Relaxed structures from a DFT study of these cases:
- a Ga vacancy with added H near the interface of amorphous Al2O3 on amorphous InGa3Zn2O8
- a Ga vacancy near the interface of amorphous Al2O3 on amorphous InGa3Zn2O8

They can include metastable forms and reference structures, such as a clean host or a free molecule. Learned potentials proposed many of the starting structures, and made any amorphous part.

A periodic cell (Al52Ga29HIn10O158Zn20, net moment 2 μB), relaxed in r2SCAN:
270
Lattice="11 0 0 0 11 0 0 0 25.3497" pbc="T T T"
Ga 8.373 3.896 0.219
O 7.869 9.367 0.228
O 0.279 9.899 0.277
In 2.498 3.892 0.458
Zn 7.585 0.337 0.744
Zn 3.589 0.667 0.697
O 5.601 7.168 0.754
Ga 9.581 9.075 0.95
Ga 5.526 5.213 0.994
Ga 3.411 7.327 1.038
O 5.751 3.178 1.217
O 3.667 5.457 1.175
O 8.948 5.453 1.153
O 1.496 7.722 1.214
In 10.982 6.17 1.273
O 8.984 2.809 1.59
O 2.975 2.275 1.692
Zn 10.929 2.852 1.713
O 3.294 10.068 1.712
O 0.343 0.968 1.761
Zn 1.433 9.726 1.91
O 8.979 10.542 2.134
O 6.27 0.342 2.181
O 0.801 4.445 2.337
O 9.862 7.775 2.342
Ga 6.022 2.083 2.636
O 5.993 5.492 2.827
Zn 8.295 6.385 2.785
O 3.909 7.798 2.809
O 7.246 7.986 3.094
Ga 10.273 0.358 3.182
Zn 8.71 3.647 3.279
Ga 5.61 7.276 3.349
Ga 3.837 9.825 3.448
Ga 2.822 2.005 3.481
In 7.281 10.003 3.485
O 0.374 9.814 3.602
O 7.293 2.433 3.922
O 4.647 2.513 3.901
O 0.97 6.693 3.881
Zn 4.79 4.554 3.966
Ga 10.726 8.045 3.968
O 2.846 0.317 4.101
Ga 1.292 4.787 4.108
O 10.009 1.876 4.253
O 8.73 5.217 4.307
Zn 2.803 7.121 4.415
O 5.412 9.751 4.384
O 1.753 2.933 4.6
O 3.12 5.191 4.735
O 8.699 10.689 4.897
O 2.96 8.918 5.068
Zn 1.601 10.346 5.138
Ga 8.307 1.523 5.211
O 5.143 7.217 5.177
Ga 5.47 2.418 5.619
O 5.927 4.222 5.648
O 10.024 7.968 5.63
Zn 10.761 2.852 5.849
O 0.543 4.679 5.86
Ga 4.647 8.87 5.997
O 6.666 1.123 6.127
In 7.852 4.967 6.235
Zn 4.843 5.846 6.434
O 8.786 2.848 6.497
In 2.434 3.885 6.64
Zn 10.775 6.32 6.614
In 9.165 9.571 6.677
O 0.526 10.292 6.674
O 4.038 2.458 6.795
O 4.583 10.466 7.004
O 7.115 9.146 7.13
O 0.963 2.384 7.421
O 1.412 7.074 7.368
O 9.24 5.707 7.524
Ga 6.363 10.8 7.474
O 6.388 5.993 7.619
Ga 0.891 8.739 7.741
Zn 1.561 0.534 7.797
O 3.699 5.132 7.815
O 4.279 8.061 7.816
O 8.794 0.199 8.083
Ga 4.467 1.955 8.514
In 8.055 2.211 8.466
O 10.163 8.826 8.47
O 6.155 1.222 8.716
Zn 2.912 6.764 8.704
In 6.312 7.835 8.713
Ga 3.926 9.81 8.696
O 2.068 9.596 8.815
O 3.209 0.74 8.956
Ga 5.525 4.831 8.973
O 7.189 4.005 9.121
Ga 0.368 2.668 9.208
Zn 8.903 5.08 9.309
O 9.649 3.152 9.533
O 5.627 9.762 9.545
O 0.245 0.804 9.687
O 4.541 3.332 9.727
O 1.627 3.886 9.697
Ga 9.588 10.877 9.777
O 5.101 6.379 9.948
Ga 9.666 7.846 9.939
O 7.891 7.359 9.999
O 10.207 6.17 10.395
Zn 1.906 10.983 10.394
O 2.039 7.079 10.468
Zn 6.307 0.279 10.624
O 8.223 0.948 10.572
Ga 3.052 3.301 10.828
H 5.382 6.554 10.879
O 9.891 9.445 10.994
In 1.013 5.378 11.192
O 3.096 9.787 11.308
O 2.359 1.701 11.477
In 9.08 2.562 11.671
Zn 7.938 6.408 11.744
Ga 2.431 8.198 11.876
O 5.228 1.156 11.992
O 10.989 3.438 11.964
O 3.028 4.665 11.991
O 8.307 4.596 12.106
O 6.043 6.902 12.391
Zn 3.624 0.235 12.503
Ga 1.011 1.634 12.789
Ga 9.955 9.096 12.842
O 10.211 1.097 12.91
Zn 4.514 5.457 12.928
O 8.508 7.884 12.97
O 0.742 8.331 12.991
O 3.597 7.409 13.093
Ga 5.967 2.209 13.274
O 0.514 5.651 13.268
O 1.901 0.111 13.47
O 7.834 2.303 13.464
O 5.907 4.037 13.474
Ga 6.72 8.289 13.502
Al 0.007 4.048 13.655
O 6.53 10.077 13.66
Al 7.802 4.173 13.76
O 1.197 2.853 14.127
Al 0.732 7.049 14.243
O 9.765 9.988 14.456
O 9.518 3.999 14.594
Ga 9.535 0.901 14.661
O 7.545 5.658 14.777
Al 3.766 7.543 14.915
O 5.469 1.502 14.979
O 4.241 5.74 15.032
O 5.822 7.652 15.075
O 3.38 9.372 15.07
Al 1.994 10.506 15.091
Al 6.446 10.974 15.146
O 2.104 6.788 15.26
O 10.387 7.278 15.34
Al 5.911 5.789 15.586
O 3.191 3.432 15.653
Al 8.817 6.508 15.724
O 8.042 0.46 15.811
Al 2.637 5.117 15.823
Al 1.533 2.554 15.864
O 2.309 0.946 16.047
O 10.55 1.872 15.988
Al 10.018 8.975 15.951
Al 4.748 2.774 16.095
O 8.333 8.229 16.1
O 0.729 9.662 16.056
O 0.804 4.291 16.208
Al 9.901 3.591 16.392
O 5.879 4.132 16.424
O 5.8 9.902 16.41
Al 6.643 8.281 16.67
Al 4.13 9.482 16.679
O 9.053 5.212 16.947
O 4.091 7.752 16.946
O 8.171 2.896 16.972
O 6.728 6.402 17.16
Al 7.378 4.432 17.34
Al 8.053 1.227 17.431
O 4.429 1.946 17.605
O 2.688 5.375 17.593
O 2.996 10.229 17.696
O 1.62 2.521 17.834
Al 1.248 9.654 17.769
Al 2.791 1.065 17.899
Al 2.967 7.035 18.099
O 10.254 9.102 18.099
Al 1.236 4.361 18.159
O 6.642 0.634 18.325
O 10.37 3.475 18.257
O 1.48 7.981 18.253
O 6.921 8.588 18.412
O 9.43 0.797 18.474
Al 0.003 1.806 18.534
O 0.958 0.188 18.623
O 0.197 5.746 18.674
Al 7.318 6.872 18.886
Al 10.812 7.453 18.877
Al 9.528 5.038 18.979
O 7.582 4.801 19.073
O 9.073 6.885 19.129
Al 5.241 1.599 19.161
Al 9.536 10.242 19.341
Al 6.479 10.097 19.354
O 3.508 1 19.652
O 3.584 6.854 19.727
O 4.846 9.379 19.698
O 1.956 4.239 19.986
O 6.034 2.947 20.12
O 6.058 6.478 20.081
O 8.04 10.057 20.244
O 0.517 1.884 20.284
Al 1.06 0.149 20.488
Al 6.221 4.737 20.5
O 5.79 0.495 20.611
O 2.244 9.786 20.618
O 9.803 4.654 20.724
Al 3.019 5.49 20.653
O 0.257 7.529 20.687
Al 4.999 7.849 20.661
Al 3.927 10.565 20.665
O 10.543 10.245 20.775
Al 1.417 3.045 21.189
O 4.404 4.635 21.36
Al 6.6 1.849 21.476
Al 0.059 5.721 21.563
Al 1.881 8.264 21.583
O 1.795 6.341 21.691
O 6.322 8.545 21.694
O 3.678 8.147 21.931
Al 7.677 9.547 21.911
O 8.29 2.308 21.979
O 7.224 4.875 22.037
Al 8.848 4.117 22.141
O 2.768 2.441 22.227
O 1.082 0.385 22.29
O 0.603 4.056 22.385
O 4.007 10.933 22.493
Al 10.699 10.176 22.617
Al 4.182 3.43 22.661
O 9.179 9.05 22.732
O 5.68 2.498 22.843
O 9.883 6.082 22.791
O 7.161 0.065 22.876
Al 2.562 0.829 23.048
O 0.909 8.827 23.05
Al 8.477 1.301 23.469
Al 6.638 5.758 23.475
O 5.051 6.338 23.472
Al 4.299 7.876 23.532
Al 9.304 7.481 23.592
Al 5.444 10.777 23.565
O 10.004 0.465 23.874
O 9.326 3.776 23.902
Al 0.094 3.98 24.056
O 7.637 7.102 24.075
O 5.434 9.126 24.203
O 4.068 3.498 24.425
O 2.149 0.566 24.705
O 2.939 7.978 24.651
Al 5.733 2.608 24.776
O 6.692 4.557 24.842
Al 1.121 8.384 24.813
O 5.148 0.878 24.902
O 7.568 1.913 24.866
O 0.965 5.175 25
O 10.336 7.707 25.015
O 0.539 2.601 25.073
Al 6.647 8.189 25.118
Al 0.439 0.756 25.242

A periodic cell (Al52Ga29HIn10O158Zn20, charge -1, net moment 1 μB), relaxed in r2SCAN:
270
Lattice="11 0 0 0 11 0 0 0 25.3497" pbc="T T T"
Ga 8.385 3.908 0.211
O 7.878 9.368 0.226
O 0.291 9.911 0.277
In 2.507 3.905 0.445
Zn 7.581 0.335 0.739
Zn 3.598 0.683 0.7
O 5.635 7.174 0.773
Ga 9.591 9.086 0.944
Ga 5.54 5.226 0.986
Ga 3.415 7.335 1.041
O 8.948 5.468 1.147
O 5.763 3.187 1.216
O 3.68 5.468 1.167
O 1.503 7.731 1.211
In 10.98 6.185 1.26
O 8.985 2.827 1.591
O 2.978 2.294 1.687
Zn 10.93 2.873 1.699
O 3.295 10.091 1.724
O 0.34 0.988 1.752
Zn 1.439 9.73 1.91
O 8.978 10.551 2.131
O 6.269 0.347 2.178
O 0.795 4.469 2.324
O 9.86 7.785 2.335
Ga 6.02 2.088 2.633
O 5.998 5.5 2.826
Zn 8.296 6.392 2.787
O 3.915 7.817 2.804
O 7.25 7.994 3.123
Ga 10.273 0.374 3.168
Zn 8.701 3.648 3.287
Ga 5.609 7.283 3.35
Ga 2.818 2.022 3.476
Ga 3.833 9.847 3.461
In 7.277 10.013 3.488
O 0.366 9.826 3.59
O 7.284 2.431 3.926
O 4.645 2.522 3.893
O 0.978 6.726 3.875
Zn 4.785 4.563 3.953
Ga 10.716 8.058 3.965
O 2.827 0.338 4.104
Ga 1.288 4.819 4.09
O 9.993 1.883 4.241
O 8.721 5.222 4.309
Zn 2.813 7.144 4.426
O 5.409 9.786 4.396
O 1.738 2.957 4.577
O 3.114 5.207 4.695
O 8.683 10.697 4.904
O 2.96 8.947 5.069
Zn 1.583 10.357 5.137
Ga 8.3 1.528 5.224
O 5.119 7.244 5.175
Ga 5.476 2.438 5.612
O 5.929 4.245 5.634
O 9.983 7.959 5.61
Zn 10.744 2.881 5.813
O 0.525 4.704 5.832
Ga 4.648 8.906 6.015
O 6.665 1.15 6.152
In 7.843 4.997 6.247
Zn 4.836 5.856 6.423
O 8.782 2.867 6.492
In 2.414 3.898 6.615
Zn 10.772 6.338 6.618
O 0.472 10.282 6.644
In 9.131 9.561 6.675
O 4.033 2.479 6.767
O 4.579 10.507 7.017
O 7.078 9.155 7.147
O 0.944 2.386 7.364
O 1.411 7.083 7.375
O 9.241 5.721 7.534
Ga 6.36 10.82 7.503
O 6.369 6.035 7.614
Ga 0.876 8.742 7.739
Zn 1.523 0.536 7.765
O 3.654 5.148 7.756
O 4.243 8.118 7.823
O 8.757 0.215 8.079
O 10.137 8.807 8.438
Ga 4.457 1.998 8.492
In 8.029 2.248 8.467
O 6.138 1.254 8.733
Zn 2.944 6.772 8.736
Ga 3.894 9.87 8.714
In 6.226 7.837 8.753
O 2.028 9.686 8.759
O 3.186 0.801 8.934
Ga 5.485 4.892 8.995
Ga 0.34 2.728 9.129
O 7.151 4.041 9.087
Zn 8.834 5.122 9.31
O 9.634 3.207 9.508
O 0.217 0.876 9.645
O 1.58 3.954 9.613
O 5.595 9.807 9.579
O 4.508 3.368 9.705
Ga 9.57 10.94 9.766
Ga 9.582 7.915 9.93
O 4.95 6.374 9.958
O 7.821 7.423 10.034
Zn 1.879 0.114 10.365
O 10.086 6.234 10.48
O 1.939 7.191 10.459
Zn 6.303 0.342 10.643
O 8.223 1.012 10.566
Ga 2.992 3.38 10.766
O 9.897 9.513 10.96
In 0.953 5.45 11.186
O 3.041 9.891 11.24
H 6.262 7.47 11.435
O 2.399 1.772 11.474
In 9.186 2.58 11.651
Zn 4.295 6.191 11.813
Zn 8.251 6.363 11.833
O 2.961 4.797 11.86
Ga 2.251 8.37 11.874
O 0.072 3.515 11.959
O 5.305 1.223 12.068
O 8.349 4.489 12.121
O 6.224 7.06 12.312
Zn 3.674 0.287 12.471
O 10.3 1.117 12.844
Ga 1.083 1.655 12.811
Ga 9.967 9.218 12.827
O 3.507 7.575 12.934
O 8.623 7.939 12.965
O 0.692 8.418 13.054
O 0.477 5.739 13.294
Ga 6.089 2.177 13.412
O 1.976 0.128 13.47
O 7.982 2.198 13.555
Ga 6.891 8.33 13.63
O 6.117 4.004 13.732
Al 0.099 4.095 13.663
O 6.607 10.114 13.704
Al 7.991 4.123 13.812
O 1.273 2.885 14.129
Al 0.669 7.109 14.335
O 9.722 10.107 14.416
Ga 9.46 1.022 14.605
O 9.623 3.952 14.598
O 7.648 5.656 14.745
Al 3.758 7.478 14.698
O 4.147 5.713 14.905
Al 5.843 5.366 14.977
O 5.789 7.546 14.954
O 5.509 1.478 15.06
O 3.332 9.289 15.084
Al 1.988 10.487 15.089
Al 6.485 10.937 15.231
O 2.091 6.831 15.286
O 10.298 7.333 15.424
O 3.212 3.419 15.702
Al 2.67 5.135 15.801
O 8.064 0.461 15.876
Al 1.56 2.552 15.876
Al 8.674 6.59 15.903
Al 9.911 9.056 15.888
O 2.317 0.929 16.047
O 10.562 1.885 15.971
O 8.192 8.359 16.008
O 0.668 9.692 16.034
Al 4.759 2.763 16.148
O 0.84 4.291 16.224
Al 9.943 3.603 16.408
O 5.855 4.17 16.404
O 5.757 9.857 16.405
Al 6.449 8.14 16.668
Al 4.1 9.428 16.664
O 8.16 2.941 16.953
O 9.14 5.201 16.965
O 4.315 7.749 17.086
O 7.009 6.416 17.16
Al 7.371 4.526 17.295
Al 8.066 1.275 17.454
O 4.425 1.931 17.642
O 2.731 5.381 17.587
Al 1.21 9.635 17.743
O 2.976 10.198 17.68
O 1.638 2.504 17.843
Al 2.79 1.031 17.902
Al 3.049 7.035 18.091
O 10.282 9.102 18.141
Al 1.288 4.361 18.152
O 1.526 7.963 18.21
O 6.65 0.648 18.335
O 10.394 3.458 18.268
O 6.917 8.584 18.396
O 9.436 0.815 18.503
Al 0.023 1.8 18.544
O 0.967 0.176 18.626
O 0.242 5.722 18.719
Al 7.386 6.914 18.892
Al 10.865 7.44 18.863
Al 9.549 5.016 18.962
O 7.61 4.772 19.072
O 9.13 6.881 19.149
Al 5.242 1.589 19.183
Al 6.493 10.085 19.31
Al 9.546 10.246 19.352
O 3.504 0.974 19.669
O 3.606 6.854 19.747
O 4.875 9.379 19.73
O 2.007 4.22 19.986
O 6.033 2.949 20.13
O 6.098 6.481 20.059
O 8.038 10.041 20.241
O 0.544 1.876 20.293
Al 1.083 0.14 20.488
Al 6.273 4.74 20.463
O 5.797 0.5 20.63
O 2.259 9.774 20.633
O 9.813 4.644 20.726
Al 3.045 5.486 20.658
O 0.302 7.533 20.675
Al 5.026 7.837 20.66
Al 3.941 10.551 20.683
O 10.55 10.261 20.789
Al 1.45 3.038 21.184
O 4.432 4.65 21.377
Al 6.604 1.857 21.475
Al 0.079 5.717 21.538
Al 1.901 8.25 21.582
O 1.815 6.327 21.698
O 6.343 8.5 21.732
O 3.699 8.14 21.938
Al 7.681 9.534 21.907
O 8.298 2.295 21.982
O 7.245 4.873 22.03
Al 8.857 4.094 22.128
O 2.796 2.438 22.232
O 1.102 0.381 22.298
O 0.626 4.048 22.375
O 4.021 10.925 22.512
Al 10.716 10.176 22.615
Al 4.205 3.437 22.66
O 9.191 9.053 22.732
O 9.936 6.097 22.791
O 7.174 0.046 22.89
O 5.699 2.499 22.853
Al 2.579 0.831 23.052
O 0.923 8.823 23.052
Al 8.48 1.282 23.468
Al 6.657 5.758 23.464
O 5.072 6.342 23.515
Al 4.319 7.881 23.536
Al 9.329 7.484 23.582
Al 5.459 10.777 23.577
O 10.017 0.467 23.877
O 9.336 3.795 23.895
Al 0.105 4.002 24.039
O 7.664 7.094 24.075
O 5.447 9.128 24.22
O 4.083 3.504 24.425
O 2.16 0.583 24.711
O 2.957 7.991 24.657
Al 5.749 2.615 24.775
O 6.705 4.555 24.835
Al 1.135 8.392 24.81
O 5.163 0.883 24.911
O 7.584 1.911 24.865
O 0.977 5.19 24.992
O 10.347 7.72 25.015
O 0.543 2.619 25.064
Al 6.667 8.181 25.112
Al 0.446 0.77 25.235

A periodic cell (Al52Ga29HIn10O158Zn20, charge -1, net moment 1 μB), relaxed in r2SCAN:
270
Lattice="11 0 0 0 11 0 0 0 25.3497" pbc="T T T"
Ga 8.374 3.857 0.215
O 7.871 9.34 0.254
O 0.301 9.876 0.285
In 2.531 3.883 0.433
Zn 7.57 0.305 0.693
Zn 3.615 0.644 0.687
O 5.637 7.176 0.8
Ga 9.602 9.051 0.936
Ga 5.555 5.214 0.987
O 8.949 5.419 1.147
Ga 3.433 7.321 1.053
O 5.796 3.164 1.226
O 3.696 5.447 1.179
In 10.979 6.148 1.231
O 1.51 7.69 1.212
O 9.027 2.763 1.574
O 0.396 0.964 1.747
O 3.023 2.275 1.689
Zn 10.974 2.852 1.685
O 3.326 10.064 1.744
Zn 1.472 9.669 1.9
O 9.015 10.512 2.14
O 6.299 0.322 2.17
O 0.808 4.46 2.343
O 9.889 7.746 2.34
Ga 6.045 2.058 2.638
O 6.015 5.475 2.835
Zn 8.313 6.357 2.756
O 3.926 7.788 2.843
Ga 10.335 0.336 3.135
O 7.283 7.942 3.175
Zn 8.75 3.566 3.258
Ga 5.628 7.255 3.359
Ga 2.846 1.994 3.471
Ga 3.864 9.82 3.484
In 7.319 9.976 3.454
O 0.411 9.789 3.6
O 7.311 2.38 3.948
O 4.679 2.494 3.922
O 1.052 6.722 3.937
Zn 4.81 4.528 3.955
Ga 10.756 8.022 3.965
O 2.866 0.32 4.12
Ga 1.333 4.816 4.094
O 10.027 1.805 4.244
O 8.82 5.16 4.239
O 5.46 9.778 4.398
Zn 2.872 7.137 4.533
O 1.765 2.934 4.573
O 3.166 5.173 4.77
O 8.654 10.635 4.952
O 3.037 8.955 5.128
Zn 1.623 10.334 5.149
Ga 8.335 1.467 5.229
O 5.144 7.222 5.21
Ga 5.517 2.424 5.64
O 5.994 4.23 5.637
O 10.031 7.923 5.622
Zn 10.835 2.826 5.768
O 0.587 4.679 5.842
Ga 4.771 8.936 6.042
In 7.985 4.919 6.143
O 6.736 1.212 6.289
Zn 4.95 5.791 6.441
O 8.871 2.824 6.46
In 2.449 3.897 6.632
Zn 10.85 6.316 6.635
In 9.094 9.474 6.686
O 0.507 10.283 6.657
O 4.06 2.498 6.797
O 7.036 9.104 7.138
O 4.665 10.548 7.053
O 6.65 6.277 7.319
O 0.942 2.4 7.407
O 1.492 7.076 7.364
O 9.349 5.581 7.498
Ga 6.453 10.809 7.65
Ga 0.902 8.729 7.713
Zn 1.485 0.544 7.803
O 3.77 5.135 7.816
O 4.303 8.129 7.828
O 8.602 0.144 8.123
In 7.957 2.308 8.358
O 10.166 8.78 8.427
Ga 4.434 1.943 8.508
O 6.977 4.255 8.684
Ga 3.915 9.873 8.688
O 6.137 1.319 8.823
Zn 3.014 6.827 8.779
In 6.26 7.846 8.827
O 2.051 9.617 8.795
O 3.158 0.758 8.952
Ga 5.241 4.811 9.148
Ga 0.233 2.714 9.157
Zn 8.837 5.202 9.295
O 9.491 3.204 9.499
O 0.141 0.836 9.621
O 5.651 9.847 9.556
O 1.535 3.877 9.674
O 4.433 3.264 9.807
Ga 9.484 10.927 9.806
O 5.054 6.43 9.906
O 7.94 7.298 9.929
Ga 9.697 7.881 9.954
O 10.202 6.195 10.414
Zn 1.818 10.96 10.37
O 1.992 7.103 10.458
O 8.168 0.974 10.632
Zn 6.267 0.35 10.724
Ga 2.898 3.23 10.848
O 9.879 9.486 10.984
In 0.983 5.395 11.197
O 3.041 9.785 11.29
O 2.241 1.632 11.467
H 5.62 7.09 11.527
In 9.033 2.571 11.714
Zn 8.015 6.42 11.754
Ga 2.394 8.19 11.898
O 5.118 1.192 12.034
O 10.961 3.403 11.96
O 2.925 4.628 11.966
O 8.268 4.569 12.054
O 6.125 6.957 12.357
Zn 3.547 0.207 12.518
Ga 0.935 1.599 12.815
O 10.138 1.073 12.941
Zn 4.371 5.466 12.933
Ga 9.959 9.134 12.871
O 8.524 7.94 12.956
O 0.695 8.324 12.991
O 3.519 7.387 13.08
Ga 5.867 2.273 13.296
O 0.471 5.643 13.27
O 7.724 2.339 13.442
O 5.827 4.106 13.437
O 1.833 0.08 13.489
Ga 6.759 8.343 13.522
O 6.527 10.129 13.633
Al 10.984 4.033 13.657
Al 7.756 4.194 13.718
O 1.177 2.832 14.122
Al 0.696 7.041 14.256
O 9.773 9.986 14.508
O 9.482 3.956 14.57
Ga 9.544 0.87 14.721
O 7.531 5.685 14.726
Al 3.692 7.542 14.87
O 5.427 1.526 14.993
O 4.205 5.761 15.033
O 5.818 7.664 15.032
Al 6.422 0.009 15.135
O 3.357 9.371 15.064
Al 1.976 10.507 15.12
O 2.054 6.789 15.29
O 10.351 7.275 15.35
Al 5.891 5.8 15.549
O 3.175 3.447 15.646
Al 8.774 6.524 15.737
O 8.016 0.477 15.812
Al 2.601 5.13 15.84
Al 1.528 2.564 15.869
O 2.308 0.959 16.048
O 10.548 1.865 16.008
Al 10.018 8.96 16.012
Al 4.72 2.789 16.123
O 8.305 8.251 16.093
O 0.731 9.656 16.078
O 0.789 4.287 16.182
Al 9.881 3.589 16.386
O 5.869 4.143 16.392
O 5.777 9.911 16.373
Al 6.61 8.289 16.655
Al 4.117 9.471 16.671
O 9.019 5.194 16.91
O 8.147 2.887 16.978
O 4.093 7.749 16.959
O 6.721 6.41 17.121
Al 7.357 4.426 17.331
Al 8.031 1.224 17.444
O 4.413 1.973 17.638
O 2.691 5.366 17.601
O 3 10.24 17.69
O 1.616 2.535 17.836
Al 1.253 9.648 17.791
Al 2.78 1.069 17.916
Al 2.965 7.026 18.123
O 10.252 9.111 18.094
O 10.354 3.475 18.242
Al 1.229 4.378 18.177
O 6.616 0.623 18.313
O 1.491 7.986 18.26
O 6.878 8.593 18.394
O 9.416 0.794 18.472
Al 10.992 1.813 18.531
O 0.96 0.199 18.616
O 0.177 5.763 18.579
Al 9.528 5.074 18.94
Al 7.304 6.881 18.863
Al 10.824 7.456 18.948
O 7.56 4.813 19.054
O 9.048 6.896 19.065
Al 5.236 1.592 19.189
Al 9.531 10.238 19.343
Al 6.466 10.099 19.361
O 3.511 0.976 19.672
O 4.838 9.382 19.711
O 3.557 6.845 19.767
O 1.945 4.27 20.011
O 6.045 2.956 20.116
O 6.056 6.491 20.076
O 8.033 10.019 20.228
O 0.526 1.89 20.271
Al 1.046 0.154 20.491
Al 6.24 4.748 20.498
O 5.839 0.508 20.621
O 2.197 9.761 20.607
O 9.839 4.732 20.673
O 0.252 7.524 20.676
Al 4.989 7.849 20.668
Al 3.865 10.512 20.675
Al 3.008 5.502 20.755
O 10.503 10.321 20.789
Al 1.392 3.062 21.191
O 4.444 4.638 21.377
Al 6.648 1.879 21.463
Al 0.118 5.84 21.508
Al 1.817 8.148 21.528
O 6.315 8.553 21.713
O 1.877 6.249 21.891
O 3.667 8.181 21.919
Al 7.687 9.543 21.905
O 8.33 2.343 21.978
O 7.264 4.89 22.032
Al 8.958 4.223 22.147
O 2.762 2.461 22.236
O 1.092 0.384 22.297
O 0.493 3.981 22.373
O 4.014 10.942 22.485
Al 4.202 3.419 22.65
Al 10.711 10.155 22.602
O 9.182 9.038 22.737
O 5.703 2.488 22.84
O 9.874 6.031 22.776
O 7.202 0.062 22.888
Al 2.571 0.836 23.04
O 0.906 8.808 23.049
Al 8.517 1.329 23.452
Al 6.651 5.753 23.463
O 5.077 6.374 23.514
Al 4.289 7.898 23.512
Al 5.468 10.782 23.535
Al 9.322 7.458 23.563
O 10.024 0.459 23.893
O 9.335 3.766 23.937
Al 0.104 3.956 24.052
O 7.658 7.089 24.077
O 5.44 9.136 24.206
O 4.098 3.485 24.422
O 2.177 0.55 24.703
O 2.966 7.998 24.677
Al 5.757 2.601 24.765
O 6.693 4.553 24.84
Al 1.143 8.367 24.791
O 5.181 0.866 24.9
O 7.588 1.913 24.862
O 0.985 5.149 24.995
O 10.346 7.682 25.004
O 0.578 2.586 25.075
Al 6.647 8.175 25.096
Al 0.461 0.735 25.224
